Relaxed structures from a DFT study of CH2NH2 adsorbed on Ru(10-11)

They can include metastable forms and reference structures, such as a clean host or a free molecule. Learned potentials proposed many of the starting structures, and made any amorphous part.

A slab (CH4NRu56), relaxed in rev-vdW-DF2 with the first 28 atoms held:
62
Lattice="9.7555 0 0 -4.8777 9.4871 0 0 0 22.5" pbc="T T F"
Ru 3.493 0 6
Ru 8.371 1.355 6
Ru 3.493 2.711 6
Ru -1.385 4.066 6
Ru 3.493 5.421 6
Ru -1.385 6.777 6
Ru 3.493 8.132 6
Ru 0.866 0 6.343
Ru 5.743 1.355 6.343
Ru 0.866 2.711 6.343
Ru 5.744 4.066 6.343
Ru 0.866 5.421 6.343
Ru 5.744 6.777 6.343
Ru 0.866 8.132 6.343
Ru 7.241 0 8.058
Ru 2.363 1.355 8.058
Ru 7.241 2.711 8.058
Ru 2.363 4.066 8.058
Ru -2.515 5.421 8.058
Ru 2.363 6.777 8.058
Ru -2.515 8.132 8.058
Ru 4.614 0 8.401
Ru -0.264 1.355 8.401
Ru 4.614 2.711 8.401
Ru -0.264 4.066 8.401
Ru 4.614 5.421 8.401
Ru -0.264 6.777 8.401
Ru 4.614 8.132 8.401
Ru 6.101 1.36 10.149
Ru 1.228 5.434 10.148
Ru 1.224 8.138 10.147
Ru 1.223 0.017 10.153
Ru 1.222 2.717 10.15
Ru 6.103 4.074 10.152
Ru 6.109 6.784 10.172
Ru 3.473 1.359 10.489
Ru 8.352 2.714 10.49
Ru 3.473 4.069 10.482
Ru -1.39 5.409 10.464
Ru 3.492 6.79 10.492
Ru -1.41 8.139 10.492
Ru 3.499 9.48 10.497
Ru 5.023 0.001 12.141
Ru 0.119 1.389 12.146
Ru 5.013 2.71 12.144
Ru 0.121 4.083 12.147
Ru 4.993 5.392 12.137
Ru 0.117 6.776 12.144
Ru 5.004 8.125 12.198
Ru 7.215 1.366 12.428
Ru 2.335 2.743 12.42
Ru 7.22 4.071 12.428
Ru 2.335 5.432 12.426
Ru 2.323 8.136 12.423
Ru 2.395 0.055 12.462
Ru -2.539 6.778 12.482
C -3.527 7.708 14.165
H 5.107 7.959 14.184
N -2.801 8.955 14.505
H -3.455 6.925 14.94
H -1.902 8.767 14.958
H 1.534 0.135 15.065

A slab (CH4NRu56), relaxed in rev-vdW-DF2 with the first 28 atoms held:
62
Lattice="9.7555 0 0 -4.8777 9.4871 0 0 0 22.5" pbc="T T F"
Ru 3.493 0 6
Ru 8.371 1.355 6
Ru 3.493 2.711 6
Ru -1.385 4.066 6
Ru 3.493 5.421 6
Ru -1.385 6.777 6
Ru 3.493 8.132 6
Ru 0.866 0 6.343
Ru 5.743 1.355 6.343
Ru 0.866 2.711 6.343
Ru 5.744 4.066 6.343
Ru 0.866 5.421 6.343
Ru 5.744 6.777 6.343
Ru 0.866 8.132 6.343
Ru 7.241 0 8.058
Ru 2.363 1.355 8.058
Ru 7.241 2.711 8.058
Ru 2.363 4.066 8.058
Ru -2.515 5.421 8.058
Ru 2.363 6.777 8.058
Ru -2.515 8.132 8.058
Ru 4.614 0 8.401
Ru -0.264 1.355 8.401
Ru 4.614 2.711 8.401
Ru -0.264 4.066 8.401
Ru 4.614 5.421 8.401
Ru -0.264 6.777 8.401
Ru 4.614 8.132 8.401
Ru 1.221 0.004 10.147
Ru 6.1 1.363 10.147
Ru 6.108 6.783 10.149
Ru 1.224 2.715 10.15
Ru 6.099 4.078 10.151
Ru 1.222 5.428 10.16
Ru 1.221 8.146 10.156
Ru 8.353 0.003 10.492
Ru 3.474 1.366 10.486
Ru 8.35 2.712 10.484
Ru 3.478 4.073 10.497
Ru -1.385 5.434 10.49
Ru 3.472 6.787 10.492
Ru -1.381 8.129 10.49
Ru 4.994 0.037 12.138
Ru 0.137 1.352 12.146
Ru 0.111 4.029 12.132
Ru 5.01 5.43 12.148
Ru 5.019 8.132 12.143
Ru 5.011 2.723 12.153
Ru 0.164 6.761 12.203
Ru 2.342 0 12.424
Ru 7.215 1.388 12.419
Ru 2.344 2.696 12.429
Ru 7.215 4.084 12.425
Ru -2.541 6.786 12.423
Ru 2.354 5.381 12.456
Ru 2.393 8.186 12.466
C 1.111 6.504 14.14
H 1.818 5.637 14.378
N 1.832 7.752 14.488
H 0.249 6.295 14.795
H 1.205 8.476 14.851
H 2.622 7.618 15.127

A slab (CH4NRu56), relaxed in rev-vdW-DF2 with the first 28 atoms held:
62
Lattice="9.7555 0 0 -4.8777 9.4871 0 0 0 22.5" pbc="T T F"
Ru 3.493 0 6
Ru 8.371 1.355 6
Ru 3.493 2.711 6
Ru -1.385 4.066 6
Ru 3.493 5.421 6
Ru -1.385 6.777 6
Ru 3.493 8.132 6
Ru 0.866 0 6.343
Ru 5.743 1.355 6.343
Ru 0.866 2.711 6.343
Ru 5.744 4.066 6.343
Ru 0.866 5.421 6.343
Ru 5.744 6.777 6.343
Ru 0.866 8.132 6.343
Ru 7.241 0 8.058
Ru 2.363 1.355 8.058
Ru 7.241 2.711 8.058
Ru 2.363 4.066 8.058
Ru -2.515 5.421 8.058
Ru 2.363 6.777 8.058
Ru -2.515 8.132 8.058
Ru 4.614 0 8.401
Ru -0.264 1.355 8.401
Ru 4.614 2.711 8.401
Ru -0.264 4.066 8.401
Ru 4.614 5.421 8.401
Ru -0.264 6.777 8.401
Ru 4.614 8.132 8.401
Ru 1.228 0.004 10.147
Ru 6.103 4.077 10.15
Ru 6.102 6.787 10.146
Ru 6.103 1.363 10.151
Ru 1.223 2.719 10.152
Ru 1.224 5.419 10.151
Ru 1.233 8.139 10.175
Ru 8.363 0.022 10.463
Ru 3.475 1.365 10.482
Ru 8.35 2.72 10.488
Ru 3.476 4.071 10.489
Ru -1.378 5.44 10.499
Ru 3.469 6.778 10.49
Ru -1.385 8.129 10.493
Ru 4.99 0.041 12.138
Ru 0.125 1.352 12.143
Ru 5.011 2.724 12.149
Ru 0.119 4.044 12.145
Ru 5.023 5.431 12.141
Ru 4.995 8.143 12.144
Ru 0.13 6.797 12.202
Ru 2.335 0.003 12.426
Ru 7.22 1.363 12.425
Ru 2.338 2.692 12.424
Ru 7.217 4.068 12.429
Ru -2.554 6.787 12.422
Ru 2.397 5.377 12.461
Ru 2.34 8.143 12.485
H 0.234 6.958 14.194
C 1.355 7.208 14.166
N 2.085 5.964 14.504
H 1.436 7.996 14.936
H 2.984 6.154 14.953
H 1.546 5.295 15.065

A slab (CH4NRu56), relaxed in rev-vdW-DF2 with the first 28 atoms held:
62
Lattice="9.7555 0 0 -4.8777 9.4871 0 0 0 22.5" pbc="T T F"
Ru 3.493 0 6
Ru 8.371 1.355 6
Ru 3.493 2.711 6
Ru -1.385 4.066 6
Ru 3.493 5.421 6
Ru -1.385 6.777 6
Ru 3.493 8.132 6
Ru 0.866 0 6.343
Ru 5.743 1.355 6.343
Ru 0.866 2.711 6.343
Ru 5.744 4.066 6.343
Ru 0.866 5.421 6.343
Ru 5.744 6.777 6.343
Ru 0.866 8.132 6.343
Ru 7.241 0 8.058
Ru 2.363 1.355 8.058
Ru 7.241 2.711 8.058
Ru 2.363 4.066 8.058
Ru -2.515 5.421 8.058
Ru 2.363 6.777 8.058
Ru -2.515 8.132 8.058
Ru 4.614 0 8.401
Ru -0.264 1.355 8.401
Ru 4.614 2.711 8.401
Ru -0.264 4.066 8.401
Ru 4.614 5.421 8.401
Ru -0.264 6.777 8.401
Ru 4.614 8.132 8.401
Ru 6.101 1.357 10.149
Ru 1.221 5.436 10.149
Ru 1.217 8.14 10.116
Ru 1.232 0.002 10.151
Ru 1.221 2.719 10.154
Ru 6.099 4.074 10.153
Ru 6.111 6.791 10.153
Ru 3.472 1.359 10.486
Ru 8.353 2.714 10.481
Ru 3.475 4.074 10.48
Ru -1.405 5.43 10.485
Ru 3.48 6.798 10.503
Ru -1.391 8.138 10.484
Ru 3.482 9.478 10.507
Ru 5.034 0.005 12.141
Ru 0.144 1.373 12.143
Ru 5.007 2.715 12.148
Ru 0.124 4.073 12.147
Ru 5.019 5.416 12.143
Ru 0.16 6.784 12.144
Ru 4.979 8.14 12.213
Ru 2.379 0.012 12.428
Ru 7.22 1.394 12.42
Ru 2.345 2.725 12.427
Ru 7.22 4.068 12.427
Ru 2.343 5.394 12.419
Ru -2.496 6.775 12.43
Ru 2.364 8.139 12.524
C 4.621 8.168 14.319
N 3.147 8.136 14.519
H 5.079 7.285 14.783
H 5.034 9.083 14.765
H 2.835 7.289 15.004
H 2.798 8.954 15.027

A slab (CH4NRu56), relaxed in rev-vdW-DF2 with the first 28 atoms held:
62
Lattice="9.7555 0 0 -4.8777 9.4871 0 0 0 22.5" pbc="T T F"
Ru 3.493 0 6
Ru 8.371 1.355 6
Ru 3.493 2.711 6
Ru -1.385 4.066 6
Ru 3.493 5.421 6
Ru -1.385 6.777 6
Ru 3.493 8.132 6
Ru 0.866 0 6.343
Ru 5.743 1.355 6.343
Ru 0.866 2.711 6.343
Ru 5.744 4.066 6.343
Ru 0.866 5.421 6.343
Ru 5.744 6.777 6.343
Ru 0.866 8.132 6.343
Ru 7.241 0 8.058
Ru 2.363 1.355 8.058
Ru 7.241 2.711 8.058
Ru 2.363 4.066 8.058
Ru -2.515 5.421 8.058
Ru 2.363 6.777 8.058
Ru -2.515 8.132 8.058
Ru 4.614 0 8.401
Ru -0.264 1.355 8.401
Ru 4.614 2.711 8.401
Ru -0.264 4.066 8.401
Ru 4.614 5.421 8.401
Ru -0.264 6.777 8.401
Ru 4.614 8.132 8.401
Ru 1.217 5.43 10.143
Ru 1.226 8.138 10.148
Ru 1.224 0.007 10.154
Ru 6.1 1.363 10.155
Ru 1.22 2.72 10.152
Ru 6.096 4.07 10.154
Ru 6.103 6.787 10.162
Ru 8.35 0.013 10.485
Ru 3.47 1.359 10.487
Ru 8.35 2.72 10.494
Ru 3.497 4.083 10.495
Ru -1.417 5.431 10.487
Ru 3.496 6.768 10.493
Ru -1.395 8.151 10.466
Ru 5.003 2.69 12.142
Ru 0.145 4.069 12.141
Ru 0.127 6.789 12.139
Ru 5.008 8.16 12.137
Ru 0.131 9.486 12.145
Ru 0.134 1.364 12.152
Ru 4.966 5.426 12.203
Ru 2.343 0.003 12.427
Ru 7.22 1.346 12.429
Ru 2.345 2.713 12.425
Ru 2.31 5.432 12.414
Ru 2.344 8.138 12.423
Ru 7.268 4.063 12.453
Ru -2.507 6.76 12.486
C 6.793 5.568 14.22
N 5.319 5.525 14.322
H 7.176 4.508 14.417
H 4.92 6.391 14.695
H 4.945 4.714 14.828
H -2.47 6.156 15.015
